Relaxed structures: amorphous Ti72Ta15Zn13 oxide

A learned potential made each cell by melting and quenching, and DFT then relaxed it at 0 K.

A cell of the glass, with its volume free (O67Ta6Ti24Zn4), relaxed in r2SCAN+rVV10:
101
Lattice="10.6256 0 0 0 10.6256 0 0 0 10.6256" pbc="T T T"
O 3.219 5.951 0.022
Ti 9.889 8.095 0.032
Ti 10.032 0.644 0.178
O 8.007 7.623 0.188
Ta 2.527 4.283 0.253
O 3.155 0.829 0.353
O 5.355 7.794 0.418
O 8.322 1.635 0.543
Ti 4.686 1.676 0.506
O 9.075 4.201 0.743
O 6.261 5.364 0.802
O 9.136 9.842 1.024
O 0.963 10.457 1.203
O 4.176 3.417 1.34
Ti 7.504 0.003 1.442
Ti 6.764 7.064 1.407
O 0.115 7.669 1.549
O 10.435 1.847 1.747
O 5.56 0.633 1.844
O 1.728 4.024 1.951
Ta 8.758 2.921 2.159
Ti 5.519 4.609 2.372
O 6.922 9.034 2.377
Ti 1.112 0.777 2.777
O 7.173 3.864 2.767
O 2.69 1.566 2.876
O 8.174 6.729 2.889
O 8.042 1.198 2.98
O 5.687 6.453 2.994
O 3.734 5.194 3.098
O 2.327 7.365 3.087
Ti 2.935 3.386 3.193
Ti 0.668 7.99 3.193
Ti 5.457 10.139 3.489
O 4.367 8.769 3.568
O 9.704 3.559 3.743
O 1.305 9.771 3.703
O 4.845 3.285 3.884
Ti 7.998 8.247 3.883
O 9.625 9.005 3.912
Ta 3.951 6.905 3.967
Zn 8.854 5.34 4.166
O 10.595 6.513 4.251
O 0.144 1.169 4.45
O 4.993 0.811 4.662
O 6.773 9.587 4.737
O 2.106 3.322 4.787
Zn 8.415 1.279 4.879
Ti 0.351 3.032 5.313
Ti 0.105 10.033 5.277
O 2.643 6.288 5.432
Ta 5.264 2.468 5.51
O 7.093 2.606 5.562
O 7.93 7.621 5.623
O 4.993 6.835 5.675
O 1.042 8.411 5.809
Ti 0.78 6.372 5.858
O 0.141 4.646 5.986
O 8.115 5.086 6.021
O 8.947 10.326 6.032
O 9.462 2.272 6.345
O 3.673 9.633 6.378
Ti 7.482 9.403 6.521
O 4.449 4.093 6.557
O 4.105 1.708 6.968
O 0.694 10.599 6.957
O 1.283 2.481 7.1
Ta 3.963 6.061 7.078
Ti 8.284 3.585 7.162
Ti 8.397 6.599 7.228
O 10.123 6.814 7.177
Ti 2.213 9.18 7.17
O 6.402 0.043 7.26
Ta 2.943 3.15 7.639
O 2.397 4.961 7.613
O 2.928 7.514 7.941
Ti 4.64 10.474 7.906
Ti 10.42 1.431 8.026
O 7.732 8.23 7.987
O 6.929 2.828 8.09
O 9.659 3.323 8.49
O 2.751 10.37 8.54
O 8.054 5.229 8.583
O 5.072 5.964 8.63
O 4.98 8.87 8.723
O 8.953 0.816 8.928
O 5.147 1.004 9.363
Ti 7.048 1.516 9.461
O 3.356 3.113 9.479
O 0.753 1.299 9.589
Zn 6.33 4.638 9.558
Zn 6.739 8.639 9.596
O 0.178 9.416 9.735
Ti 9.759 4.754 9.77
O 10.143 6.534 9.782
Ti 3.992 7.533 9.849
O 0.91 4.28 9.998
Ti 1.989 10.197 10.263
O 6.972 10.39 10.342
O 6.256 2.815 10.528
O 2.78 8.609 10.577

A cell of the glass, with its volume free (O65Ta4Ti25Zn5), relaxed in r2SCAN+rVV10:
99
Lattice="10.3168 0 0 0 10.3168 0 0 0 10.3168" pbc="T T T"
Ta 2.002 9.159 0.081
O 3.958 9.476 0.05
O 5.139 6.357 0.156
Zn 7.148 8.024 0.188
O 8.494 9.624 0.247
Ti 6.915 3.059 0.346
O 0.513 0.098 0.423
O 10.298 6.121 0.382
Ti 2.528 3.135 0.875
O 6.106 1.544 1.027
Ti 9.805 2.945 1.077
O 8.206 4.159 1.227
O 2.867 4.919 1.226
O 6.031 9.191 1.315
Ti 1.566 6.324 1.506
O 0.91 8.243 1.507
O 5.664 3.963 1.746
Ti 8.819 5.81 1.825
Ti 9.678 9.498 1.824
O 2.658 10.064 1.8
O 9.009 1.576 1.86
Ti 5.143 5.719 2.011
O 8.803 7.711 2.01
O 3.57 2.225 2.073
O 1.168 2.39 2.056
O 0.157 4.634 2.118
O 3.744 7.351 2.147
O 6.796 6.428 2.219
Ti 4.356 9.111 2.181
Ti 5.302 2.196 2.779
Ti 1.916 0.983 3.017
O 8.117 9.815 2.997
O 0.312 0.132 3.219
O 1.61 6.359 3.343
Ti 7.422 8.08 3.38
O 4.838 0.512 3.454
O 5.64 8.573 3.587
O 8.816 5.518 3.681
Ti 8.649 1.262 3.764
O 7.042 2.17 3.871
O 4.579 5.814 3.868
O 3.155 8.966 3.937
Ti 0.13 4.377 4.031
Ti 3.127 7.173 4.117
O 9.672 2.827 4.23
O 4.723 3.231 4.228
O 2.518 1.628 4.611
O 8.885 7.998 4.715
O 1.8 4.102 4.884
O 6.809 6.933 4.873
Ti 4.785 9.639 4.952
O 8.734 0.384 5.355
Ta 3.364 3.09 5.517
Ti 8.482 6.253 5.539
Zn 6.848 3.157 5.554
O 4.515 7.629 5.646
O 10.183 5.36 5.679
Ti 5.355 6.007 5.671
O 2.007 7.23 5.805
O 7.091 5.02 6.179
O 3.542 5.06 6.175
Ti 9.234 9.167 6.166
O 6.131 9.772 6.155
O 3.493 10.028 6.289
Ti 1.653 5.559 6.365
O 0.634 9.414 6.408
O 5.164 3.03 6.643
O 7.972 2.397 6.984
O 8.948 7.219 7.13
Ti 2.307 9.031 7.082
Zn 7.031 0.72 7.32
O 3.042 2.217 7.259
O 0.759 3.271 7.432
Zn 5.375 8.398 7.438
O 5.442 6.361 7.752
O 8.445 9.734 7.804
Ti 9.295 2.931 8.052
O 1.185 5.943 8.097
O 3.442 7.908 8.076
O 9.001 4.759 8.297
O 10.221 1.245 8.388
Ti 4.59 2.805 8.382
Zn 7.018 5.342 8.386
Ti 1.604 2.025 8.505
O 5.638 1.258 8.682
O 2.032 10.156 8.654
O 3.615 4.497 8.804
Ta 9.786 6.484 8.838
O 6.231 9.03 9.011
Ta 3.887 6.288 9.119
O 0.241 8.328 9.125
O 6.123 3.793 9.232
Ti 9.627 9.952 9.194
O 3.221 2.159 9.733
O 7.997 6.552 9.733
O 8.542 2.503 9.813
O 0.886 3.079 10.05
Ti 5.569 10.272 10.091
O 2.456 7.173 10.239

A cell of the glass, with its volume free (O67Ta6Ti24Zn4), relaxed in r2SCAN+rVV10:
101
Lattice="10.4299 0 0 0 10.4299 0 0 0 10.4299" pbc="T T T"
O 9.905 1.413 0.019
Ti 2.116 6.162 0.089
Ti 7.627 6.09 0.347
O 2.301 7.977 0.264
O 3.953 9.899 0.26
O 6.47 10.072 0.609
O 4.518 4.04 0.713
O 1.604 4.368 0.803
O 7.573 7.899 0.766
Zn 0.277 8.309 0.886
O 9.05 5.443 1.158
O 7.578 2.513 1.297
Ti 5.093 0.667 1.426
O 8.701 10.207 1.384
O 4.96 8.071 1.511
Ti 8.996 1.638 1.784
Ti 6.145 3.791 1.815
O 3.356 6.119 1.769
O 0.699 6.623 1.792
Ti 3.131 8.86 1.767
O 10.287 3.045 1.899
O 6.523 5.637 1.975
Ti 3.107 4.17 2.224
Ti 7.401 9.037 2.223
O 1.308 9.104 2.398
Ta 10.415 4.915 2.45
O 5.487 2.097 2.594
O 3.609 0.112 2.655
O 2.795 2.533 2.91
Ti 4.992 6.466 2.878
O 4.713 4.53 3.114
O 6.168 10.239 3.16
O 8.974 8.508 3.273
O 1.704 4.871 3.427
Zn 2.035 6.831 3.398
O 8.471 1.228 3.549
O 6.522 7.687 3.471
O 3.594 8.033 3.459
O 7.167 3.446 3.747
O 1.005 0.691 3.887
O 9.301 5.228 3.921
Ti 0.129 9.251 3.91
Ti 2.899 1.154 4.064
Ta 6.663 1.531 4.187
Zn 8.175 6.938 4.274
Zn 5.183 8.883 4.387
O 0.794 7.663 4.707
O 4.667 6.293 4.815
O 4.654 1.563 5.026
Ti 8.042 3.987 5.293
O 7.291 5.625 5.449
O 9.861 10.021 5.418
O 9.552 2.905 5.471
O 7.144 0.221 5.596
Ta 0.157 1.376 5.572
O 1.878 2.395 5.56
O 2.856 10.179 5.55
O 6.729 2.638 5.975
O 4.055 3.972 6.305
O 5.383 8.943 6.297
O 2.117 5.357 6.421
Ti 4.057 5.932 6.374
Ti 1.053 6.98 6.398
O 7.903 7.82 6.422
O 2.98 7.565 6.579
Ta 4.973 2.348 6.84
O 10.014 5.919 6.79
Ti 7.366 9.458 6.922
Ti 2.158 3.559 6.986
Ta 3.651 9.347 7.038
Ti 7.391 6.165 7.243
O 0.42 1.138 7.397
O 8.096 4.267 7.397
O 0.61 8.408 7.39
O 5.597 5.948 7.522
O 4.743 0.618 7.721
O 8.859 10.093 7.936
O 3.272 2.492 8.032
O 5.729 3.396 8.349
Ti 0.388 9.891 8.313
O 0.921 3.739 8.354
O 2.366 10.119 8.418
Ti 9.963 5.169 8.472
O 4.316 8.361 8.667
O 6.874 9.108 8.828
Ti 7.606 3.208 8.997
O 8.286 6.235 8.952
O 7.576 1.441 9.162
O 3.325 5.484 9.221
Ti 3.412 1.057 9.389
O 0.634 6.244 9.388
Ti 4.992 4.849 9.503
O 9.303 3.739 9.608
Ti 8.228 10.229 9.781
O 10.025 9.282 9.873
O 5.73 6.536 10.007
Ta 5.463 8.473 10.072
O 2.037 1.802 10.219
Ti 0.529 2.858 10.302
O 6.814 4.327 10.324
O 4.819 1.704 10.423
